Relaxed structures from a DFT study of gaseous Rh(MeCp)(CO); name: carbonyl(methylcyclopentadienyl)rhodium

They can include metastable forms and fragments. An ion may have rearranged or come apart. Learned potentials proposed many of the starting structures.

The neutral form of Rh(MeCp)(CO) (7 C, 7 H, 1 O and 1 Rh atoms, singlet), relaxed in ωB97X-D3(BJ):
16
pbc="F F F"
Rh 0.778 0.819 -1.037
C 0.896 -1.046 0.236
C -0.292 -0.228 0.444
C -0.723 0.354 1.759
C -1.134 -0.35 -0.738
C -0.39 -1.05 -1.697
C 0.862 -1.479 -1.097
H 1.675 -1.238 0.972
H -1.265 -0.403 2.349
H 0.145 0.687 2.347
H -1.392 1.214 1.61
H -2.133 0.068 -0.854
H -0.698 -1.262 -2.721
H 1.632 -2.061 -1.604
C 0.965 2.475 -0.239
O 1.075 3.5 0.271

The cation of Rh(MeCp)(CO) (7 C, 7 H, 1 O and 1 Rh atoms, charge +1, doublet), relaxed in ωB97X-D3(BJ):
16
pbc="F F F"
Rh 0.985 0.619 -1.001
C 0.873 -1.144 0.365
C -0.224 -0.249 0.547
C -0.643 0.413 1.819
C -0.976 -0.224 -0.719
C -0.332 -1.084 -1.635
C 0.859 -1.572 -0.998
H 1.629 -1.386 1.112
H -1.323 -0.265 2.361
H 0.219 0.619 2.468
H -1.189 1.347 1.628
H -1.9 0.33 -0.888
H -0.632 -1.27 -2.667
H 1.601 -2.222 -1.465
C 0.66 2.515 -0.604
O 0.395 3.574 -0.323

The anion of Rh(MeCp)(CO) (7 C, 7 H, 1 O and 1 Rh atoms, charge -1, doublet), relaxed in ωB97X-D3(BJ):
16
pbc="F F F"
Rh 0.763 0.952 -1.005
C 0.855 -1.023 0.274
C -0.383 -0.352 0.539
C -0.843 0.157 1.877
C -1.159 -0.376 -0.664
C -0.376 -0.995 -1.678
C 0.869 -1.404 -1.095
H 1.652 -1.194 1
H -1.362 -0.626 2.462
H 0.011 0.514 2.475
H -1.537 1.004 1.756
H -2.164 0.031 -0.781
H -0.68 -1.155 -2.714
H 1.677 -1.926 -1.609
C 1.202 2.646 -0.572
O 1.476 3.748 -0.265
